Relaxed structures: P-3m1 PtSe2(0001) on I4/mcm Ta2Ni(110)

7 cells of PtSe2(0001) on 4 of Ta2Ni(110), with [1-540] along [001]; the film is strained by +2.0% and −2.1% in the plane and +0.3% along its normal. The learned potential PET-MAD placed the film on the substrate, for up to three pairs of terminations. DFT then relaxed up to 6 Å on each side of the interface, with the rest of the substrate held and the rest of the film rigid, and the same atoms of each slab alone.

The strained slab of P-3m1 PtSe2(0001) alone (21 Pt and 42 Se atoms), relaxed in r2SCAN+rVV10:
63
Lattice="9.6627 0 0 4.8313 8.721 0 0 0 26.88" pbc="T T F"
Se 0.686 0.3 6.835
Se 4.137 1.547 6.835
Se 7.588 2.791 6.835
Se 11.038 4.037 6.835
Se 4.827 5.283 6.835
Se 8.277 6.529 6.836
Se 11.729 7.774 6.835
Pt 8.256 0.729 8.144
Pt 2.045 1.976 8.144
Pt 5.496 3.222 8.144
Pt 8.947 4.466 8.144
Pt 12.397 5.712 8.143
Pt 6.184 6.96 8.144
Pt 9.637 8.204 8.144
Se 6.161 1.159 9.433
Se 9.613 2.404 9.434
Se 3.401 3.65 9.433
Se 6.853 4.897 9.433
Se 10.303 6.142 9.433
Se 13.752 7.388 9.433
Se 7.542 8.634 9.432
Se 0.567 0.383 12.132
Se 4.018 1.629 12.132
Se 7.469 2.875 12.132
Se 10.92 4.121 12.132
Se 4.708 5.367 12.132
Se 8.159 6.613 12.132
Se 11.61 7.859 12.132
Pt 8.139 0.813 13.439
Pt 1.927 2.058 13.439
Pt 5.378 3.304 13.439
Pt 8.829 4.55 13.439
Pt 12.28 5.796 13.439
Pt 6.069 7.042 13.439
Pt 9.519 8.288 13.439
Se 6.05 1.241 14.746
Se 9.501 2.486 14.746
Se 3.289 3.732 14.746
Se 6.74 4.978 14.746
Se 10.191 6.224 14.746
Se 13.642 7.47 14.746
Se 7.43 8.716 14.746
Se 0.466 0.447 17.446
Se 3.917 1.693 17.446
Se 7.368 2.939 17.446
Se 10.819 4.184 17.446
Se 4.607 5.43 17.446
Se 8.058 6.676 17.446
Se 11.509 7.922 17.446
Pt 8.036 0.878 18.735
Pt 1.824 2.124 18.735
Pt 5.275 3.37 18.735
Pt 8.726 4.616 18.735
Pt 12.177 5.862 18.735
Pt 5.965 7.108 18.735
Pt 9.416 8.353 18.735
Se 2.492 0.062 20.046
Se 5.943 1.308 20.046
Se 9.393 2.554 20.046
Se 3.182 3.8 20.046
Se 6.633 5.045 20.046
Se 10.084 6.291 20.046
Se 13.535 7.537 20.046

The interface (24 Ni, 21 Pt, 42 Se and 48 Ta atoms), relaxed in r2SCAN+rVV10:
135
Lattice="9.6627 0 0 4.8313 8.721 0 0 0 40.32" pbc="T T F"
Ta 2.418 0.849 7.058
Ta 7.249 0.849 7.058
Ta 2.416 3.518 7.059
Ta 7.247 3.518 7.059
Ta 4.833 5.21 7.058
Ta 9.665 5.21 7.058
Ta 4.832 7.878 7.059
Ta 9.663 7.878 7.059
Ta 4.832 2.183 8.074
Ta 9.663 2.183 8.074
Ta 7.247 6.543 8.074
Ta 12.079 6.543 8.074
Ni 1.209 0.001 9.101
Ni 6.04 0.001 9.101
Ni 3.625 4.361 9.101
Ni 6.04 4.36 9.101
Ni 8.456 4.361 9.101
Ni 10.871 4.36 9.101
Ni 8.455 8.72 9.101
Ni 13.287 8.72 9.101
Ta 2.414 2.181 9.82
Ta 7.245 2.181 9.82
Ta 4.829 6.541 9.82
Ta 9.661 6.541 9.82
Ta 4.832 0.805 11.253
Ta 9.663 0.805 11.253
Ta 4.83 3.561 11.255
Ta 9.662 3.561 11.255
Ta 7.248 5.166 11.253
Ta 12.079 5.166 11.253
Ta 7.246 7.921 11.255
Ta 12.078 7.921 11.255
Ta 2.416 2.18 12.602
Ta 7.247 2.18 12.602
Ta 4.831 6.541 12.602
Ta 9.663 6.541 12.602
Ni 1.208 0 13.395
Ni 3.624 0 13.395
Ni 6.039 0 13.395
Ni 8.455 0 13.395
Ni 3.624 4.36 13.395
Ni 6.039 4.36 13.395
Ni 8.455 4.36 13.395
Ni 10.871 4.36 13.395
Ta 4.827 2.15 14.2
Ta 9.667 2.174 14.176
Ta 7.256 6.553 14.181
Ta 12.082 6.554 14.195
Ta 4.827 5.154 15.542
Ta 9.665 5.158 15.544
Ta 2.419 0.765 15.635
Ta 7.256 0.775 15.642
Ta 2.435 3.548 15.588
Ta 7.254 3.545 15.552
Ta 4.852 7.922 15.591
Ta 9.685 7.943 15.681
Ta 4.815 2.102 16.94
Ta 9.709 2.209 16.904
Ta 7.308 6.558 16.913
Ta 12.108 6.585 16.922
Ni 6.05 4.342 17.671
Ni 8.51 4.334 17.693
Ni 10.883 4.338 17.717
Ni 3.624 4.401 17.772
Ni 6.095 8.693 17.801
Ni 13.323 8.704 17.809
Ni 8.446 8.709 17.936
Ni 10.92 8.684 17.95
Ta 4.895 6.538 18.344
Ta 7.319 2.236 18.517
Ta 9.679 6.485 18.553
Ta 2.425 2.256 18.685
Se 9.738 1.367 19.44
Se 4.878 3.063 19.395
Se 7.366 5.283 19.445
Se 11.913 5.283 19.552
Se 8.075 8.463 20.32
Se 6.569 0.338 20.354
Se 4.722 6.877 20.891
Pt 8.082 2.235 21.187
Pt 8.937 6.242 21.194
Pt 2.348 3.454 21.329
Pt 4.668 1.123 21.799
Se 9.635 3.971 21.968
Pt 12.248 7.319 21.989
Pt 6.126 8.527 22.015
Pt 5.281 4.789 22.102
Se 6.247 2.715 22.859
Se 10.071 7.608 22.947
Se 2.581 1.658 22.953
Se 6.988 6.232 23.048
Se 8.917 0.408 23.151
Se 3.088 5.219 23.162
Se 6.658 0.718 25.537
Se 10.109 1.964 25.537
Se 3.897 3.21 25.537
Se 7.348 4.456 25.537
Se 10.799 5.701 25.537
Se 4.588 6.947 25.537
Se 8.039 8.193 25.537
Pt 4.568 1.147 26.845
Pt 8.019 2.393 26.845
Pt 11.47 3.639 26.845
Pt 5.258 4.885 26.845
Pt 8.709 6.131 26.845
Pt 12.16 7.377 26.845
Pt 5.948 8.622 26.845
Se 8.69 0.329 28.152
Se 2.478 1.575 28.152
Se 5.929 2.821 28.152
Se 9.38 4.067 28.152
Se 3.168 5.313 28.152
Se 6.62 6.559 28.152
Se 10.07 7.804 28.152
Se 6.557 0.781 30.852
Se 10.008 2.027 30.852
Se 3.797 3.273 30.852
Se 7.247 4.519 30.852
Se 10.698 5.765 30.852
Se 4.487 7.011 30.852
Se 7.938 8.257 30.852
Pt 4.464 1.213 32.141
Pt 7.915 2.459 32.141
Pt 11.366 3.705 32.141
Pt 5.154 4.95 32.141
Pt 8.606 6.196 32.141
Pt 12.056 7.442 32.141
Pt 5.845 8.688 32.141
Se 8.583 0.397 33.451
Se 2.371 1.642 33.451
Se 5.822 2.888 33.451
Se 9.273 4.134 33.451
Se 3.062 5.38 33.451
Se 6.513 6.626 33.451
Se 9.963 7.872 33.451

The interface (24 Ni, 21 Pt, 42 Se and 48 Ta atoms), relaxed in r2SCAN+rVV10:
135
Lattice="9.6627 0 0 4.8313 8.721 0 0 0 40.32" pbc="T T F"
Ta 4.834 2.179 6.696
Ta 9.666 2.179 6.696
Ta 7.25 6.54 6.696
Ta 12.081 6.54 6.696
Ta 2.42 0.768 7.828
Ta 7.251 0.768 7.828
Ta 2.418 3.586 7.829
Ta 7.249 3.586 7.829
Ta 4.835 5.128 7.828
Ta 9.666 5.128 7.828
Ta 4.834 7.947 7.829
Ta 9.665 7.947 7.829
Ta 4.83 2.18 9.242
Ta 9.661 2.18 9.242
Ta 7.246 6.54 9.242
Ta 12.077 6.54 9.242
Ni 1.211 0 9.988
Ni 6.042 0 9.988
Ni 3.627 4.361 9.988
Ni 6.041 4.358 9.987
Ni 8.458 4.361 9.988
Ni 10.873 4.358 9.987
Ni 8.457 8.719 9.987
Ni 13.288 8.719 9.987
Ta 2.416 2.181 10.822
Ta 7.248 2.181 10.822
Ta 4.832 6.541 10.822
Ta 9.663 6.541 10.822
Ta 4.831 0.794 12.172
Ta 9.663 0.794 12.172
Ta 4.831 3.567 12.172
Ta 9.663 3.567 12.172
Ta 7.247 5.154 12.172
Ta 12.078 5.154 12.172
Ta 7.247 7.927 12.172
Ta 12.078 7.927 12.172
Ta 2.416 2.18 13.559
Ta 7.247 2.18 13.559
Ta 4.831 6.541 13.559
Ta 9.663 6.541 13.559
Ni 10.873 4.355 14.349
Ni 6.04 8.718 14.342
Ni 10.871 8.714 14.347
Ni 3.631 4.363 14.363
Ni 6.036 4.37 14.359
Ni 8.452 4.362 14.356
Ni 8.456 8.719 14.363
Ni 13.287 8.719 14.363
Ta 4.84 2.189 15.138
Ta 9.677 2.172 15.132
Ta 12.077 6.528 15.137
Ta 7.23 6.546 15.154
Ta 2.399 0.784 16.518
Ta 7.235 0.783 16.515
Ta 2.429 3.57 16.513
Ta 7.238 3.591 16.526
Ta 9.671 5.153 16.488
Ta 4.846 7.921 16.533
Ta 9.673 7.95 16.529
Ta 4.829 5.13 16.603
Ta 4.892 2.208 17.839
Ta 12.01 6.505 17.843
Ta 9.777 2.15 17.851
Ta 7.117 6.58 17.872
Ni 8.479 4.389 18.536
Ni 8.434 0.027 18.587
Ni 8.503 8.707 18.609
Ni 10.891 4.232 18.693
Ni 10.889 8.694 18.742
Ni 1.247 0.038 18.84
Ni 3.635 4.324 18.753
Ni 6.075 4.47 18.826
Se 1.391 2.086 20.197
Se 5.065 2.951 20.345
Se 12.036 5.663 20.334
Se 5.868 6.796 20.333
Se 9.393 7.979 20.598
Se 7.905 0.562 20.694
Se 8.556 4.327 20.741
Pt 3.026 3.486 21.758
Pt 7.219 8.372 21.821
Pt 6.473 4.735 21.94
Pt 13.42 7.21 21.893
Pt 5.786 0.967 21.969
Pt 9.245 2.255 21.962
Pt 9.988 5.943 21.994
Se 0.36 0.166 23.115
Se 3.612 1.407 23.073
Se 4.357 5.126 23.113
Se 10.715 3.886 23.19
Se 7.103 2.639 23.267
Se 7.851 6.363 23.263
Se 11.37 7.594 23.252
Se 7.785 0.61 25.709
Se 1.573 1.856 25.709
Se 5.024 3.102 25.709
Se 8.475 4.348 25.709
Se 11.926 5.594 25.709
Se 5.715 6.84 25.709
Se 9.166 8.085 25.709
Pt 5.695 1.04 27.017
Pt 9.146 2.285 27.017
Pt 2.934 3.531 27.017
Pt 6.385 4.777 27.017
Pt 9.836 6.023 27.017
Pt 13.287 7.269 27.017
Pt 7.075 8.515 27.017
Se 0.155 0.222 28.323
Se 3.606 1.468 28.323
Se 7.056 2.713 28.323
Se 10.507 3.959 28.323
Se 4.296 5.205 28.323
Se 7.747 6.451 28.323
Se 11.198 7.697 28.323
Se 7.684 0.674 31.023
Se 1.473 1.92 31.023
Se 4.924 3.166 31.023
Se 8.375 4.411 31.023
Se 11.826 5.657 31.023
Se 5.614 6.903 31.023
Se 9.065 8.149 31.023
Pt 5.591 1.105 32.312
Pt 9.042 2.351 32.312
Pt 2.831 3.597 32.312
Pt 6.282 4.843 32.312
Pt 9.733 6.089 32.312
Pt 13.184 7.334 32.312
Pt 6.972 8.58 32.312
Se 9.71 0.289 33.623
Se 3.498 1.535 33.623
Se 6.949 2.781 33.623
Se 10.4 4.027 33.623
Se 4.189 5.272 33.623
Se 7.64 6.518 33.623
Se 11.091 7.764 33.623
